Relaxed crystal structures

LaAlN2 (Pna21), relaxed in r2SCAN:
{"group": "Pna2_1", "cell": {"a": 6.018, "b": 7.106, "c": 5.624}, "sites": [["La", "4a", 0.1243, 0.1179, 0], ["Al", "4a", 0.0722, 0.6293, 0.0132], ["N", "4a", 0.0199, 0.5832, 0.3382], ["N", "4a", 0.1145, 0.1577, 0.45]]}

RbTaN2 (Pna21), relaxed in r2SCAN:
{"group": "Pna2_1", "cell": {"a": 6.12, "b": 8.467, "c": 6.113}, "sites": [["Rb", "4a", 0.0392, 0.1235, 0], ["Ta", "4a", 0.0378, 0.6253, 0.01], ["N", "4a", 0.0124, 0.5436, 0.3034], ["N", "4a", 0.1691, 0.2041, 0.4703]]}

MgThN2 (Imma), relaxed in r2SCAN:
{"group": "Imma", "cell": {"a": 4.563, "b": 4.861, "c": 11.145}, "sites": [["Mg", "4e", 0, 0.25, 0.1683], ["Th", "4e", 0, 0.25, 0.6199], ["N", "4e", 0, 0.25, 0.3654], ["N", "4e", 0, 0.25, 0.8376]]}

BeThN2 (Pna21), relaxed in r2SCAN:
{"group": "Pna2_1", "cell": {"a": 7.094, "b": 8.201, "c": 4.194}, "sites": [["Th", "4a", 0.1323, 0.1463, 0], ["Be", "4a", 0.1021, 0.5108, 0.0726], ["N", "4a", 0.0416, 0.6168, 0.3914], ["N", "4a", 0.1621, 0.0034, 0.5127]]}

BeThN2 (Pnma), relaxed in r2SCAN:
{"group": "Pnma", "cell": {"a": 7.399, "b": 5.282, "c": 5.254}, "sites": [["Be", "4c", 0.0239, 0.25, 0.1698], ["Th", "4c", 0.3374, 0.25, 0.802], ["N", "4a", 0, 0, 0], ["N", "4c", 0.1171, 0.25, 0.449]]}

LaBN2 (Pnma), relaxed in r2SCAN:
{"group": "Pnma", "cell": {"a": 7.745, "b": 5.023, "c": 5.189}, "sites": [["La", "4c", 0.1673, 0.25, 0.328], ["B", "4c", 0.4694, 0.25, 0.6455], ["N", "4a", 0, 0, 0], ["N", "4c", 0.389, 0.25, 0.895]]}

BeThN2 (Pnma), relaxed in r2SCANh:
{"group": "Pnma", "cell": {"a": 7.386, "b": 5.271, "c": 5.247}, "sites": [["Be", "4c", 0.0238, 0.25, 0.1697], ["Th", "4c", 0.3373, 0.25, 0.802], ["N", "4a", 0, 0, 0], ["N", "4c", 0.1172, 0.25, 0.4487]]}

BeThN2 (Pnma), relaxed in r2SCAN:
{"group": "Pnma", "cell": {"a": 5.48, "b": 3.244, "c": 10.853}, "sites": [["Be", "4c", 0.056, 0.25, 0.0753], ["Th", "4c", 0.3844, 0.25, 0.8505], ["N", "4c", 0.2871, 0.25, 0.5325], ["N", "4c", 0.41, 0.25, 0.2843]]}

BaHfN2 (Pna21), relaxed in r2SCAN:
{"group": "Pna2_1", "cell": {"a": 6.385, "b": 8.198, "c": 6.045}, "sites": [["Ba", "4a", 0.0758, 0.1199, 0], ["Hf", "4a", 0.0558, 0.6258, 0.0152], ["N", "4a", 0.0351, 0.58, 0.3465], ["N", "4a", 0.1343, 0.1757, 0.4527]]}

BaZrN2 (Pna21), relaxed in r2SCAN:
{"group": "Pna2_1", "cell": {"a": 6.451, "b": 8.253, "c": 6.053}, "sites": [["Ba", "4a", 0.0757, 0.12, 0], ["Zr", "4a", 0.0567, 0.6258, 0.0156], ["N", "4a", 0.0382, 0.5829, 0.3512], ["N", "4a", 0.1323, 0.1734, 0.4523]]}

RaHfN2 (Pna21), relaxed in r2SCAN:
{"group": "Pna2_1", "cell": {"a": 6.429, "b": 8.333, "c": 6.176}, "sites": [["Ra", "4a", 0.0749, 0.1196, 0], ["Hf", "4a", 0.0525, 0.6259, 0.0124], ["N", "4a", 0.029, 0.5733, 0.3351], ["N", "4a", 0.1416, 0.1815, 0.4534]]}

RaHfN2 (Pna21), relaxed in r2SCANh:
{"group": "Pna2_1", "cell": {"a": 6.424, "b": 8.324, "c": 6.168}, "sites": [["Ra", "4a", 0.075, 0.1196, 0], ["Hf", "4a", 0.0526, 0.6259, 0.0127], ["N", "4a", 0.029, 0.5734, 0.3356], ["N", "4a", 0.1414, 0.1814, 0.4538]]}

SrHfN2 (Pna21), relaxed in r2SCAN:
{"group": "Pna2_1", "cell": {"a": 6.385, "b": 7.892, "c": 5.755}, "sites": [["Sr", "4a", 0.083, 0.1207, 0], ["Hf", "4a", 0.0647, 0.6263, 0.0186], ["N", "4a", 0.0453, 0.5916, 0.3683], ["N", "4a", 0.1193, 0.1626, 0.4519]]}

RaHfN2 (P4/nmm), relaxed in r2SCAN:
{"group": "P4/nmm", "origin": 2, "cell": {"a": 4.169, "c": 8.627}, "sites": [["Ra", "2c", 0.25, 0.25, 0.346], ["Hf", "2c", 0.25, 0.25, 0.9183], ["N", "2a", 0.75, 0.25, 0], ["N", "2c", 0.25, 0.25, 0.6896]]}

RaHfN2 (Pbca), relaxed in r2SCAN:
{"group": "Pbca", "cell": {"a": 6.091, "b": 12.224, "c": 17.222}, "sites": [["Ra", "8c", 0.749, -0.0006, 0.0628], ["Ra", "8c", 0.8176, 0.2611, 0.1854], ["Hf", "8c", 0.2436, 0.0061, 0.1889], ["Hf", "8c", 0.2922, 0.2655, 0.0635], ["N", "8c", 0.6105, 0.292, 0.0294], ["N", "8c", 0.1575, 0.4123, 0.0961], ["N", "8c", 0.4236, 0.9683, 0.2856], ["N", "8c", 0.2774, 0.1683, 0.1607]]}

RaHfN2 (I-42d), relaxed in r2SCAN:
{"group": "I-42d", "cell": {"a": 6.05, "c": 8.777}, "sites": [["Hf", "4a", 0, 0, 0], ["Ra", "4b", 0, 0, 0.5], ["N", "8d", 0.1413, 0.25, 0.125]]}
